Relaxed point defects in Al4GeO8 (C2/m)

Each is one defect in a periodic cell, named by the atoms that it adds and removes. Nearby atoms may have rearranged, and its site needn't be the most stable one. Unless it was free, the lattice is the bulk crystal's, which may come from another functional.

One interstitial P atom (Al32Ge8O64P, charge -2, atomic moments summing to 0.8 μB), loosely relaxed in r2SCAN:
105
Lattice="5.1891 -5.822 -7.5284 -5.1891 -5.822 7.5284 -6.5399 -5.822 -7.5229" pbc="T T T"
Al -0.189 -10.121 -12.27
O -2.08 -10.211 -11.592
O -0.084 -8.718 -11.066
Al -1.827 -11.633 -10.287
Al -1.75 -8.719 -10.284
O -3.647 -11.685 -9.976
O -3.641 -8.704 -9.885
Al -4.609 -13.103 -9.71
Al -4.534 -10.197 -9.709
O -1.506 -10.187 -9.176
O -1.508 -7.252 -9.17
O 0.445 -8.69 -8.154
O -5.435 -15.95 -8.073
O -5.399 -13.165 -8.137
O -5.12 -10.454 -8.108
O -5.198 -6.953 -8.083
Ge -6.422 -11.695 -7.574
Ge -6.53 -17.431 -7.495
Ge -0.635 -10.155 -7.55
Ge -6.239 -8.683 -7.542
Ge -0.652 -7.274 -7.548
O -1.779 -11.626 -6.929
O -1.791 -8.719 -6.938
O -1.776 -5.811 -6.942
O -5.771 -14.536 -5.886
O 0.14 -7.278 -5.874
O -5.7 -11.653 -5.81
O 0.118 -10.174 -5.844
O -5.587 -8.718 -5.781
O -5.749 -5.777 -5.807
Al -2.607 -11.642 -5.384
Al -2.61 -8.716 -5.381
Al 3.304 -7.279 -5.372
Al -2.609 -5.795 -5.403
Al 3.255 -4.362 -5.375
O -3.56 -4.356 -5.267
O -3.538 -13.086 -5.179
O -3.518 -7.249 -5.158
O 2.328 -5.83 -5.193
O -3.506 -10.184 -5.14
O 2.276 -8.656 -5.001
Al 0.452 -8.708 -4.765
Al 0.514 -5.828 -4.798
Al -5.382 -13.132 -4.731
Al -5.336 -10.197 -4.734
Al -5.354 -7.243 -4.742
O -7.254 -13.021 -4.062
O -1.368 -11.638 -4.071
O -1.377 -8.727 -4.072
O -7.196 -7.313 -4.059
O -1.334 -5.82 -4.148
O -7.165 -10.158 -3.931
O 0.667 -7.273 -3.459
O 0.716 -4.342 -3.463
O -5.161 -11.629 -3.414
O 0.694 -10.173 -3.435
O -5.14 -8.716 -3.387
O -5.194 -5.827 -3.439
Al -1.156 -4.394 -2.866
Al -1.168 -7.266 -2.762
Al -6.992 -11.631 -2.705
Al -1.179 -10.186 -2.727
Al -6.983 -8.716 -2.688
O -3 -4.387 -2.59
O -8.84 -11.572 -2.387
O -2.964 -13.085 -2.266
O -2.998 -10.201 -2.312
O -8.852 -8.746 -2.316
O -2.992 -7.248 -2.335
Al -9.755 -13.058 -2.158
Al -3.934 -5.769 -2.18
Al -3.936 -11.681 -2.134
Al -9.828 -10.175 -2.08
Al -3.898 -8.72 -2.115
O -0.751 -5.825 -1.762
O -1.109 -2.931 -1.764
O -0.767 -11.625 -1.676
O -0.822 -8.728 -1.684
O -6.642 -10.173 -1.605
O -6.679 -7.26 -1.638
Al -3.083 -3.019 -1.443
O -4.721 -11.634 -0.564
O -4.716 -8.705 -0.558
O -4.751 -5.813 -0.61
O -2.71 -4.115 -0.105
Ge -5.839 -10.173 0.031
Ge -0.047 -8.732 0.005
Ge -5.858 -7.255 0.012
O -1.161 -10.18 0.572
O -6.975 -8.714 0.597
O -1.153 -7.334 0.564
P -1.34 -4.318 0.594
O -1.102 -1.35 0.598
O -5.008 -10.181 1.66
O -5.04 -7.253 1.667
Al -1.914 -7.248 2.146
Al -7.816 -8.724 2.157
O -2.858 -8.714 2.343
O -2.94 -5.871 2.501
Al -2.082 -4.362 2.635
Al -4.682 -8.716 2.747
Al -4.743 -5.818 2.768
O -6.514 -8.724 3.353
O -4.523 -7.298 4.116
Al -6.355 -7.256 4.756

One interstitial P atom (Al32Ge8O64P, atomic moments summing to 0.6 μB), loosely relaxed in r2SCAN:
105
Lattice="5.1891 -5.822 -7.5284 -5.1891 -5.822 7.5284 -6.5399 -5.822 -7.5229" pbc="T T T"
Al -0.212 -10.18 -12.291
O -2.045 -10.203 -11.616
O 0.004 -8.741 -11.01
Al -1.829 -11.656 -10.263
Al -1.821 -8.763 -10.336
O -3.656 -11.635 -9.859
O -3.641 -8.717 -9.865
Al -4.588 -13.094 -9.673
Al -4.589 -10.174 -9.674
Al 1.24 -8.74 -9.713
O -1.318 -7.323 -9.391
O -1.435 -10.203 -9.213
O -5.451 -7.281 -8.151
O -5.387 -16.029 -8.125
O -5.392 -13.1 -8.11
O -5.401 -10.17 -8.113
O 0.488 -8.771 -8.103
Ge -6.515 -14.558 -7.531
Ge -6.516 -11.639 -7.524
Ge -0.674 -10.237 -7.513
Ge -6.536 -8.727 -7.524
Ge -0.588 -7.366 -7.545
P -2.644 -6.567 -7.501
Ge -6.529 -5.825 -7.527
O -1.793 -11.67 -6.934
O -1.819 -8.952 -6.902
O -5.721 -14.564 -5.88
O -5.716 -11.634 -5.874
O 0.159 -10.203 -5.853
O -5.708 -8.714 -5.865
O -5.69 -5.825 -5.864
O 0.12 -7.277 -5.835
Al -2.602 -11.639 -5.368
Al 3.262 -7.277 -5.368
Al 3.255 -4.368 -5.392
Al -2.586 -8.741 -5.343
O -3.54 -13.092 -5.186
O 2.327 -8.731 -5.181
O 2.322 -5.822 -5.191
O -3.539 -10.187 -5.146
Al -2.694 -5.746 -5.124
O -3.524 -7.286 -4.989
O -3.596 -4.284 -4.954
Al -5.365 -13.102 -4.801
Al -5.356 -10.178 -4.788
Al 0.496 -8.744 -4.769
Al 0.502 -5.817 -4.767
Al -5.385 -7.279 -4.75
O -7.224 -13.099 -4.152
O -1.362 -11.645 -4.066
O -7.213 -10.174 -4.088
O -7.226 -7.274 -4.068
O -1.348 -8.731 -4.047
O -1.334 -5.812 -4.023
O -5.157 -11.62 -3.486
O 0.693 -10.188 -3.457
O 0.712 -4.355 -3.451
O -5.18 -8.736 -3.438
O 0.71 -7.275 -3.444
O -5.177 -5.834 -3.433
Al -6.994 -11.651 -2.832
Al -1.165 -10.196 -2.744
Al -7.016 -8.737 -2.739
Al -1.136 -7.281 -2.718
Al -1.15 -4.351 -2.718
O -8.855 -11.629 -2.469
O -3.019 -13.092 -2.328
O -2.998 -10.19 -2.323
O -8.844 -8.731 -2.336
O -2.971 -7.265 -2.302
O -2.986 -4.373 -2.3
Al -9.787 -13.085 -2.17
Al -9.79 -10.184 -2.175
Al -3.917 -8.722 -2.165
Al -3.965 -11.636 -2.143
Al -3.934 -5.822 -2.13
O -0.809 -11.641 -1.661
O -6.655 -10.205 -1.662
O -0.779 -8.745 -1.662
O -6.641 -7.281 -1.664
O -0.769 -5.815 -1.657
O -0.813 -2.902 -1.658
O -4.775 -11.607 -0.552
O -4.707 -8.706 -0.587
O -4.719 -5.829 -0.562
Ge -5.83 -10.091 0.007
Ge -5.85 -7.251 0.017
O -1.104 -10.196 0.585
O -6.954 -8.626 0.6
O -1.11 -7.28 0.555
O -1.107 -4.357 0.586
O -1.116 -1.448 0.601
O -7.358 -10.97 0.785
O -5.055 -10.183 1.675
O -5.025 -7.27 1.674
Al -1.938 -7.277 2.105
Al -1.924 -4.363 2.145
Al -7.792 -8.728 2.155
O -2.864 -8.736 2.328
O -2.858 -5.818 2.311
Al -4.694 -8.722 2.761
Al -4.681 -5.824 2.753
O -6.547 -8.732 3.462
O -4.494 -7.277 4.073
Al -6.363 -7.271 4.785

One interstitial P atom (Al32Ge8O64P, charge +2, atomic moments summing to 0.9 μB), loosely relaxed in r2SCAN:
105
Lattice="5.1891 -5.822 -7.5284 -5.1891 -5.822 7.5284 -6.5399 -5.822 -7.5229" pbc="T T T"
Al -0.184 -10.184 -12.311
O -2.028 -10.205 -11.606
O -0.017 -8.707 -10.985
Al -1.867 -8.757 -10.382
Al -1.799 -11.651 -10.277
O -3.624 -11.641 -9.858
O -3.663 -8.748 -9.905
Al 1.267 -8.737 -9.77
Al -4.561 -13.102 -9.665
Al -4.587 -10.199 -9.678
O -1.618 -7.28 -9.311
O -1.381 -10.143 -9.199
O -5.376 -16.005 -8.113
O -5.394 -13.101 -8.117
O -5.376 -10.198 -8.113
O 0.568 -8.554 -8.092
O -5.328 -7.279 -8.121
Ge -1.56 -7.281 -7.563
Ge -6.517 -14.56 -7.535
Ge -6.517 -11.642 -7.535
Ge -0.753 -10.268 -7.488
Ge -6.464 -8.734 -7.522
Ge -6.464 -5.824 -7.522
P 1.266 -7.279 -7.271
O -1.823 -11.69 -6.931
O -2.07 -8.992 -6.94
O -2.069 -5.569 -6.941
O 0.296 -7.279 -5.954
O -5.73 -14.561 -5.87
O -5.73 -11.642 -5.87
O 0.115 -10.144 -5.883
O -5.664 -8.744 -5.854
O -5.664 -5.815 -5.854
Al 3.322 -7.279 -5.381
Al 3.285 -4.365 -5.404
Al -2.6 -11.668 -5.344
Al -2.654 -8.788 -5.263
Al -2.653 -5.771 -5.264
O -3.549 -13.102 -5.156
O 2.351 -8.736 -5.174
O -3.511 -7.279 -5.167
O 2.351 -5.822 -5.174
O -3.55 -10.247 -5.062
O -3.55 -4.312 -5.062
Al -5.389 -13.102 -4.817
Al -5.373 -10.198 -4.782
Al -5.357 -7.279 -4.77
Al 0.532 -8.768 -4.697
Al 0.533 -5.79 -4.696
O -7.251 -13.102 -4.143
O -1.337 -11.636 -4.069
O -7.217 -10.176 -4.078
O -1.319 -8.709 -4.089
O -7.194 -7.28 -4.063
O -1.319 -5.85 -4.089
O -5.206 -11.674 -3.456
O 0.716 -10.191 -3.468
O 0.732 -7.279 -3.468
O 0.716 -4.367 -3.467
O -5.15 -8.738 -3.437
O -5.151 -5.82 -3.437
Al -7.056 -11.624 -2.853
Al -1.141 -10.212 -2.717
Al -6.988 -8.731 -2.748
Al -1.153 -7.279 -2.725
Al -1.141 -4.347 -2.717
O -2.973 -13.101 -2.383
O -8.852 -11.633 -2.377
O -2.98 -10.19 -2.319
O -8.813 -8.74 -2.33
O -2.984 -7.279 -2.319
O -2.981 -4.369 -2.318
Al -9.784 -13.101 -2.194
Al -3.922 -11.643 -2.242
Al -9.776 -10.182 -2.15
Al -3.925 -8.736 -2.123
Al -3.926 -5.823 -2.123
O -0.751 -11.661 -1.661
O -6.569 -10.239 -1.671
O -0.769 -8.743 -1.683
O -6.624 -7.28 -1.658
O -0.769 -5.816 -1.682
O -0.751 -2.898 -1.661
O -4.621 -11.826 -0.563
O -4.735 -8.754 -0.552
O -4.737 -5.805 -0.552
Ge -5.941 -10.113 0.041
Ge -5.848 -7.281 0.007
O -1.112 -7.28 0.54
O -1.088 -10.207 0.572
O -7.012 -8.693 0.597
O -1.087 -4.351 0.572
O -0.981 -1.457 0.624
O -5.074 -10.236 1.646
O -5.062 -7.279 1.664
Al -1.95 -7.279 2.082
Al -1.904 -4.371 2.124
Al -7.789 -8.714 2.185
O -2.869 -8.747 2.296
O -2.869 -5.811 2.296
Al -4.683 -8.734 2.738
Al -4.682 -5.824 2.738
O -6.526 -8.745 3.46
O -4.476 -7.279 4.041
Al -6.305 -7.279 4.784

One interstitial P atom (Al32Ge8O64P, charge +4, atomic moments summing to 0.7 μB), loosely relaxed in r2SCAN:
105
Lattice="5.1891 -5.822 -7.5284 -5.1891 -5.822 7.5284 -6.5399 -5.822 -7.5229" pbc="T T T"
Al -0.198 -10.195 -12.338
O -2.047 -10.219 -11.526
O 0.017 -8.734 -11.021
Al -1.822 -8.734 -10.281
Al -1.821 -11.568 -10.197
O -3.618 -11.627 -9.762
Al 1.272 -8.736 -9.762
O -3.622 -8.733 -9.729
Al -4.561 -13.095 -9.588
Al -4.601 -10.177 -9.575
O -1.319 -10.152 -9.167
O -1.312 -7.314 -9.166
O -5.448 -16.028 -8.069
O -5.443 -13.082 -8.069
O -5.516 -7.309 -8.05
O -5.519 -10.156 -8.049
O 0.688 -8.741 -8.045
Ge -0.602 -10.172 -7.516
Ge -0.6 -7.299 -7.513
O -1.657 -11.598 -6.918
O -1.647 -8.734 -6.887
O -1.651 -5.866 -6.92
Al 2.107 -6.96 -6.577
O 0.39 -10.152 -5.886
O 0.391 -7.317 -5.885
O -5.805 -14.555 -5.843
O -5.846 -11.594 -5.825
O -5.893 -8.732 -5.821
O -5.844 -5.87 -5.828
Al -2.569 -11.645 -5.387
Al -2.564 -8.733 -5.363
Al -2.566 -5.82 -5.388
O -3.522 -10.181 -5.251
O 2.371 -8.743 -5.288
O -3.52 -7.284 -5.255
O 2.275 -5.807 -5.271
Al 3.284 -4.394 -5.335
O -3.548 -13.077 -5.241
O -3.545 -4.387 -5.243
P -7.757 -8.73 -4.967
Al -5.389 -13.093 -4.81
Al -5.296 -10.211 -4.771
Al -5.294 -7.254 -4.774
Al 0.521 -8.733 -4.597
Al 0.537 -5.777 -4.638
O -1.311 -11.604 -4.101
O -1.299 -8.733 -4.1
O -1.31 -5.864 -4.101
O -7.236 -13.07 -3.995
O -7.331 -9.934 -4.022
O -7.337 -7.528 -4.022
O -5.204 -11.599 -3.456
O -5.135 -8.732 -3.457
O -5.204 -5.868 -3.459
O 0.76 -10.181 -3.411
O 0.762 -7.287 -3.411
O 0.729 -4.364 -3.397
Al -1.169 -4.369 -2.776
Al -7.009 -11.722 -2.666
Al -1.16 -10.195 -2.713
Al -1.159 -7.272 -2.712
Al -6.932 -8.733 -2.484
O -2.997 -13.098 -2.439
O -2.992 -10.194 -2.378
O -2.991 -7.274 -2.38
O -2.998 -4.375 -2.433
O -8.805 -11.66 -2.232
Al -3.915 -11.651 -2.184
O -8.779 -8.735 -2.157
Al -3.918 -5.821 -2.184
Al -9.752 -10.195 -2.06
Al -3.894 -8.734 -2.142
Al -9.789 -13.11 -2.048
O -0.815 -11.648 -1.684
O -0.813 -8.734 -1.668
O -0.813 -5.818 -1.684
O -0.865 -2.911 -1.724
O -6.492 -10.272 -1.604
O -6.498 -7.195 -1.607
O -4.676 -8.732 -0.544
O -4.389 -11.826 -0.437
O -4.421 -5.67 -0.445
Ge -0.163 -2.908 -0.069
Ge -0.07 -11.632 0.006
Ge -0.038 -8.73 0.006
Ge -0.069 -5.837 0.007
Ge -5.79 -10.155 0.103
Ge -5.775 -7.292 0.096
O -1.378 -4.389 0.443
O -1.387 -1.43 0.443
O -1.168 -10.19 0.586
O -6.949 -8.727 0.579
O -1.169 -7.276 0.587
Al -3.064 -4.642 0.993
O -5.022 -10.188 1.724
O -5.022 -7.279 1.726
Al -7.8 -8.731 2.147
Al -1.906 -7.25 2.194
O -2.911 -5.834 2.264
O -2.814 -8.733 2.42
Al -4.63 -8.733 2.806
Al -4.653 -5.87 2.888
O -6.531 -8.734 3.423
O -4.46 -7.28 4.131
Al -6.357 -7.276 4.751

One interstitial Ni atom (Al32Ge8NiO64, charge +2, atomic moments summing to 2 μB), loosely relaxed in r2SCAN:
105
Lattice="5.1891 -5.822 -7.5284 -5.1891 -5.822 7.5284 -6.5399 -5.822 -7.5229" pbc="T T T"
Al -0.202 -10.204 -12.317
O -2.062 -10.219 -11.58
O 0 -8.736 -11.014
Al -1.858 -8.745 -10.314
Al -1.798 -11.642 -10.22
O -3.643 -11.652 -9.853
O -3.666 -8.742 -9.839
Al -4.587 -13.109 -9.661
Al -4.596 -10.201 -9.664
Al 1.244 -8.742 -9.749
O -1.39 -10.158 -9.184
O -1.488 -7.287 -9.236
O -5.413 -16.021 -8.102
O -5.417 -13.108 -8.112
O -5.414 -10.196 -8.102
O 0.546 -8.642 -8.095
O -5.441 -7.289 -8.092
Ge -0.831 -7.289 -7.576
Ge -0.641 -10.222 -7.505
Ni 1.773 -7.278 -7.039
O -1.766 -11.643 -6.934
O -1.792 -8.751 -6.945
O -1.789 -5.823 -6.944
O -5.78 -14.576 -5.866
O -5.78 -11.643 -5.866
O 0.173 -10.169 -5.866
O 0.167 -7.286 -5.918
O -5.845 -8.709 -5.837
O -5.844 -5.865 -5.837
Al -2.612 -11.652 -5.387
Al -2.614 -8.752 -5.37
Al -2.613 -5.824 -5.371
Al 3.272 -4.378 -5.397
O 2.353 -8.666 -5.306
Al 3.471 -7.289 -5.258
O 2.355 -5.909 -5.311
O -3.552 -13.109 -5.208
O -3.564 -10.196 -5.218
O -3.546 -7.288 -5.23
O -3.563 -4.38 -5.217
Al -5.393 -13.109 -4.811
Al -5.392 -10.193 -4.789
Al 0.491 -8.755 -4.73
Al -5.338 -7.287 -4.745
Al 0.49 -5.819 -4.728
O -7.249 -13.109 -4.081
O -1.357 -11.639 -4.091
O -7.252 -10.178 -4.052
O -1.35 -8.726 -4.097
O -1.351 -5.847 -4.096
O -7.159 -7.287 -3.952
O -5.189 -11.66 -3.486
O 0.721 -10.183 -3.466
O -5.145 -8.754 -3.46
O 0.73 -7.287 -3.484
O -5.145 -5.82 -3.46
O 0.721 -4.391 -3.466
Al -7.047 -11.651 -2.786
Al -1.163 -10.203 -2.757
Al -1.164 -4.37 -2.755
Al -6.987 -8.755 -2.691
Al -1.168 -7.287 -2.745
O -2.987 -13.107 -2.355
O -2.991 -10.206 -2.358
O -2.988 -7.286 -2.357
O -2.992 -4.366 -2.357
O -8.855 -11.655 -2.31
O -8.832 -8.744 -2.325
Al -3.946 -11.651 -2.221
Al -9.803 -13.109 -2.137
Al -9.785 -10.196 -2.135
Al -3.915 -8.745 -2.149
Al -3.915 -5.828 -2.148
O -0.796 -11.658 -1.687
O -6.58 -10.238 -1.655
O -0.784 -8.746 -1.694
O -0.785 -5.828 -1.694
O -0.796 -2.915 -1.687
O -6.612 -7.287 -1.624
O -4.643 -11.75 -0.566
O -4.693 -8.754 -0.567
O -4.697 -5.819 -0.567
Ge -0.002 -11.634 -0.029
Ge -5.829 -10.172 0.021
Ge -0.013 -8.735 -0.015
Ge -5.821 -7.289 0.025
Ge -0.015 -5.838 -0.015
Ge -0.006 -2.942 -0.028
O -1.147 -10.201 0.549
O -1.149 -4.374 0.549
O -1.248 -1.465 0.54
O -6.958 -8.755 0.595
O -1.146 -7.288 0.554
O -5.017 -10.228 1.663
O -5.035 -7.287 1.674
Al -7.801 -8.744 2.143
Al -1.938 -7.287 2.13
Al -1.918 -4.373 2.131
O -2.858 -8.756 2.34
O -2.858 -5.819 2.34
Al -4.679 -8.744 2.749
Al -4.679 -5.83 2.75
O -6.546 -8.757 3.438
O -4.487 -7.287 4.069
Al -6.337 -7.286 4.748

One interstitial Ni atom (Al32Ge8NiO64, charge +4), loosely relaxed in r2SCAN:
105
Lattice="5.1891 -5.822 -7.5284 -5.1891 -5.822 7.5284 -6.5399 -5.822 -7.5229" pbc="T T T"
Al -0.215 -10.142 -12.211
O -2.047 -10.214 -11.513
O 0.034 -8.717 -10.985
Al -1.845 -8.722 -10.263
Al -1.816 -11.611 -10.137
O -3.642 -8.723 -9.755
O -3.628 -11.626 -9.749
Al 1.293 -8.723 -9.73
Al -4.557 -13.101 -9.622
Al -4.585 -10.18 -9.612
O -1.402 -7.28 -9.194
O -1.291 -10.123 -9.145
O -5.423 -13.102 -8.077
O -5.524 -7.281 -8.061
O -5.417 -16.052 -8.043
O -5.417 -10.152 -8.042
O 0.733 -8.563 -8.011
Ge -0.559 -10.223 -7.463
Ge -0.756 -7.28 -7.543
O 3.68 -7.281 -7.265
O -1.693 -11.621 -6.913
O -1.695 -8.739 -6.909
Al 1.841 -7.281 -6.876
O -1.695 -5.821 -6.909
O 0.307 -10.122 -5.852
O 0.291 -7.28 -5.889
O -5.833 -14.589 -5.826
O -5.833 -11.615 -5.826
O -6.241 -8.528 -5.784
O -6.242 -6.034 -5.784
Ni -7.758 -7.281 -5.454
Al -2.627 -11.633 -5.415
Al -2.616 -8.737 -5.384
O 2.495 -8.546 -5.433
O 2.496 -6.014 -5.432
Al -2.616 -5.823 -5.384
Al 3.335 -4.408 -5.386
O -3.562 -13.102 -5.252
O -3.613 -10.164 -5.272
O -3.602 -7.28 -5.297
O -3.613 -4.396 -5.273
Al -5.392 -13.102 -4.787
Al -5.405 -10.24 -4.683
Al 0.518 -8.731 -4.67
Al 0.518 -5.83 -4.671
Al -5.318 -7.28 -4.617
O -1.331 -11.607 -4.15
O -1.338 -8.708 -4.114
O -1.338 -5.852 -4.114
O -7.23 -13.102 -4.024
O -7.237 -10.167 -3.984
O -7.164 -7.28 -3.781
O -5.155 -11.665 -3.456
O 0.768 -10.158 -3.451
O -5.11 -8.76 -3.483
O 0.77 -7.28 -3.461
O -5.11 -5.8 -3.483
O 0.768 -4.403 -3.451
Al -1.159 -10.179 -2.803
Al -1.159 -4.382 -2.804
Al -7.034 -11.66 -2.735
Al -1.157 -7.28 -2.73
Al -7.005 -8.77 -2.608
O -2.943 -13.101 -2.41
O -2.972 -10.2 -2.39
O -2.978 -7.28 -2.388
O -2.972 -4.359 -2.39
O -8.832 -11.659 -2.227
Al -3.897 -11.658 -2.202
O -8.818 -8.755 -2.221
Al -9.805 -13.102 -2.096
Al -9.774 -10.202 -2.083
Al -3.883 -8.745 -2.14
Al -3.883 -5.815 -2.141
O -0.786 -11.643 -1.779
O -0.786 -2.918 -1.779
O -0.76 -8.743 -1.703
O -0.76 -5.817 -1.704
O -6.481 -10.258 -1.616
O -6.545 -7.28 -1.587
O -4.457 -11.819 -0.482
O -4.627 -8.754 -0.547
O -4.627 -5.805 -0.547
Ge -0.089 -11.596 -0.128
Ge -0.089 -2.966 -0.128
Ge -0.032 -8.724 -0.003
Ge -0.032 -5.837 -0.003
Ge -5.747 -10.159 0.065
Ge -5.741 -7.279 0.057
O -1.183 -10.184 0.504
O -1.183 -4.377 0.504
O -6.881 -8.761 0.616
O -1.151 -7.281 0.562
O -4.881 -10.26 1.677
O -4.935 -7.28 1.681
Al -7.816 -8.749 2.113
Al -1.855 -4.331 2.142
Al -1.908 -7.28 2.166
O -2.789 -8.776 2.385
O -2.789 -5.785 2.385
Al -4.607 -8.745 2.757
Al -4.607 -5.815 2.757
O -6.521 -8.775 3.379
O -4.453 -7.28 4.073
Al -6.325 -7.28 4.654

One interstitial Ni atom (Al32Ge8NiO64), loosely relaxed in r2SCAN:
105
Lattice="5.1891 -5.822 -7.5284 -5.1891 -5.822 7.5284 -6.5399 -5.822 -7.5229" pbc="T T T"
Al -0.196 -10.191 -12.314
O -2.046 -10.183 -11.579
O 0.02 -8.727 -10.997
Al -1.831 -11.633 -10.271
Al -1.831 -8.721 -10.273
O -3.658 -11.637 -9.833
O -3.665 -8.729 -9.844
Al -4.608 -13.093 -9.659
Al -4.61 -10.186 -9.68
Al 1.29 -8.715 -9.73
O -1.413 -10.164 -9.192
O -1.45 -7.273 -9.191
O -5.439 -16.015 -8.11
O -5.429 -13.102 -8.101
O -5.414 -10.197 -8.111
O 0.537 -8.67 -8.093
O -5.438 -7.275 -8.109
Ge -0.653 -10.19 -7.51
Ni 2.272 -7.981 -7.531
Ge -0.68 -7.239 -7.514
O -1.783 -11.628 -6.943
O -1.775 -8.728 -6.945
O -1.807 -5.806 -6.941
O -5.768 -14.56 -5.856
O -5.749 -11.646 -5.854
O 0.155 -10.166 -5.854
O -5.761 -8.729 -5.862
O -5.791 -5.833 -5.862
O 0.096 -7.27 -5.829
Al -2.61 -11.641 -5.382
Al -2.602 -8.727 -5.38
Al -2.609 -5.816 -5.371
Al 3.259 -4.366 -5.363
Al 3.2 -7.293 -5.336
O -3.554 -13.098 -5.242
O -3.547 -10.181 -5.204
O -3.551 -7.274 -5.206
O -3.556 -4.362 -5.214
O 2.314 -5.805 -5.129
O 2.319 -8.764 -4.967
Al -5.374 -13.098 -4.782
Al -5.382 -10.188 -4.777
Al -5.389 -7.279 -4.781
Al 0.483 -5.81 -4.766
Al 0.477 -8.727 -4.736
O -7.235 -13.098 -4.056
O -1.354 -11.63 -4.098
O -7.229 -10.188 -4.063
O -1.374 -8.731 -4.067
O -7.244 -7.273 -4.063
O -1.372 -5.814 -4.07
O -5.177 -11.637 -3.46
O -5.174 -8.726 -3.467
O -5.173 -5.82 -3.474
O 0.69 -4.362 -3.454
O 0.67 -10.197 -3.427
O 0.678 -7.265 -3.427
Al -1.166 -4.368 -2.757
Al -7.024 -11.635 -2.746
Al -1.176 -10.189 -2.749
Al -7.036 -8.724 -2.745
Al -1.173 -7.271 -2.736
O -3.003 -13.069 -2.532
O -3.003 -10.181 -2.351
O -3.004 -7.272 -2.351
O -3 -4.371 -2.393
O -8.859 -11.64 -2.319
O -8.853 -8.725 -2.272
Al -3.933 -11.641 -2.158
Al -3.941 -8.728 -2.163
Al -3.941 -5.815 -2.165
Al -9.802 -13.095 -2.144
Al -9.799 -10.181 -2.141
O -0.836 -11.656 -1.673
O -6.656 -10.176 -1.67
O -0.819 -8.733 -1.662
O -6.635 -7.263 -1.67
O -0.811 -5.815 -1.661
O -0.784 -2.908 -1.691
O -4.745 -11.615 -0.587
O -4.726 -8.719 -0.585
O -4.712 -5.81 -0.579
Ge -0.023 -11.635 -0.017
Ge -5.861 -10.167 -0.004
Ge -0.022 -8.732 0.002
Ge -5.845 -7.266 -0.002
Ge -0.011 -5.836 0.006
Ge 0.007 -2.939 -0.012
O -1.151 -10.191 0.583
O -6.98 -8.718 0.577
O -1.145 -7.283 0.587
O -1.122 -4.383 0.591
O -1.196 -1.496 0.57
O -5.065 -10.184 1.666
O -5.055 -7.268 1.665
Al -7.797 -8.729 2.138
Al -1.929 -7.274 2.163
Al -1.938 -4.359 2.16
O -2.866 -8.73 2.352
O -2.867 -5.821 2.352
Al -4.697 -8.729 2.741
Al -4.694 -5.813 2.752
O -6.55 -8.734 3.434
O -4.495 -7.272 4.07
Al -6.348 -7.275 4.741

One interstitial Ni atom (Al32Ge8NiO64, charge -2), loosely relaxed in r2SCAN:
105
Lattice="5.1891 -5.822 -7.5284 -5.1891 -5.822 7.5284 -6.5399 -5.822 -7.5229" pbc="T T T"
Al -0.117 -10.158 -12.217
O -1.996 -10.228 -11.593
O 0.056 -8.73 -10.89
Al -1.835 -11.673 -10.281
Al -1.79 -8.745 -10.27
O -3.688 -11.649 -9.91
O -3.643 -8.75 -9.922
Al -4.609 -13.103 -9.715
Al -4.587 -10.181 -9.67
Al 1.422 -8.571 -9.482
O -1.578 -10.228 -9.162
O -1.548 -7.268 -9.177
O -5.29 -7.243 -8.175
O -5.414 -16.063 -8.111
O -5.367 -13.106 -8.116
O -5.385 -10.161 -8.105
O 0.277 -8.796 -8.131
O 2.212 -7.409 -7.968
Ge -0.725 -7.275 -7.559
Ge -6.482 -14.564 -7.482
Ge -6.493 -11.642 -7.503
Ge -0.76 -10.208 -7.511
Ge -6.516 -8.694 -7.518
Ge -6.517 -5.89 -7.451
O -1.824 -11.661 -6.89
O -1.841 -8.705 -6.886
O -1.806 -5.844 -6.903
Al 2.283 -7.316 -6.253
Ni -7.224 -7.34 -5.954
O -5.705 -11.646 -5.866
O 0.254 -7.288 -5.912
O -5.684 -14.555 -5.815
O 0.061 -10.191 -5.841
O -5.536 -8.742 -5.785
O -5.516 -5.803 -5.778
Al 3.3 -4.446 -5.363
O -3.539 -13.111 -5.278
Al -2.588 -11.672 -5.282
Al -2.61 -8.754 -5.32
Al -2.59 -5.803 -5.335
O 2.197 -5.791 -5.292
O 2.191 -8.792 -5.248
O -3.49 -10.215 -5.086
O -3.475 -4.34 -5.097
O -3.444 -7.272 -5.041
Al -5.327 -13.071 -4.698
Al -5.334 -10.232 -4.702
Al 0.448 -8.783 -4.72
Al 0.457 -5.781 -4.73
Al -5.222 -7.272 -4.612
O -7.23 -13.142 -4.071
O -1.273 -11.625 -4.079
O -7.221 -10.114 -4.084
O -1.35 -8.732 -4.034
O -7.085 -7.266 -3.999
O -1.346 -5.824 -4.042
O -5.245 -11.64 -3.496
O 0.673 -7.281 -3.469
O 0.714 -4.363 -3.453
O 0.706 -10.211 -3.417
O -5.093 -8.746 -3.362
O -5.086 -5.789 -3.352
O -2.944 -13.042 -2.756
Al -6.937 -11.624 -2.766
Al -7.019 -8.706 -2.762
Al -1.114 -10.19 -2.717
Al -1.148 -7.279 -2.697
Al -1.132 -4.345 -2.716
O -8.806 -11.621 -2.408
O -8.865 -8.729 -2.354
Al -9.707 -13.088 -2.197
O -2.898 -10.203 -2.17
O -2.963 -7.276 -2.232
O -2.934 -4.307 -2.221
Al -9.755 -10.201 -2.127
Al -3.886 -8.78 -2.072
Al -3.874 -5.774 -2.054
O -0.721 -8.732 -1.654
O -0.741 -5.818 -1.664
O -0.733 -2.881 -1.706
O -0.945 -11.69 -1.618
O -6.721 -10.156 -1.647
O -6.681 -7.276 -1.617
Al -3.207 -11.81 -1.487
O -4.79 -11.595 -0.593
O -4.736 -8.732 -0.539
O -4.76 -5.809 -0.538
Ge -5.884 -10.179 -0.015
Ge -5.877 -7.278 0.023
O -1.09 -10.139 0.604
O -6.994 -8.734 0.602
O -1.086 -7.291 0.58
O -1.1 -4.421 0.57
O -5.122 -10.188 1.678
O -5.034 -7.281 1.665
Al -1.898 -7.291 2.145
Al -1.897 -4.307 2.135
Al -7.761 -8.713 2.186
O -2.835 -8.769 2.319
O -2.832 -5.809 2.308
Al -4.656 -8.746 2.725
Al -4.656 -5.818 2.727
O -6.479 -8.743 3.433
O -4.439 -7.261 4.049
Al -6.287 -7.295 4.7
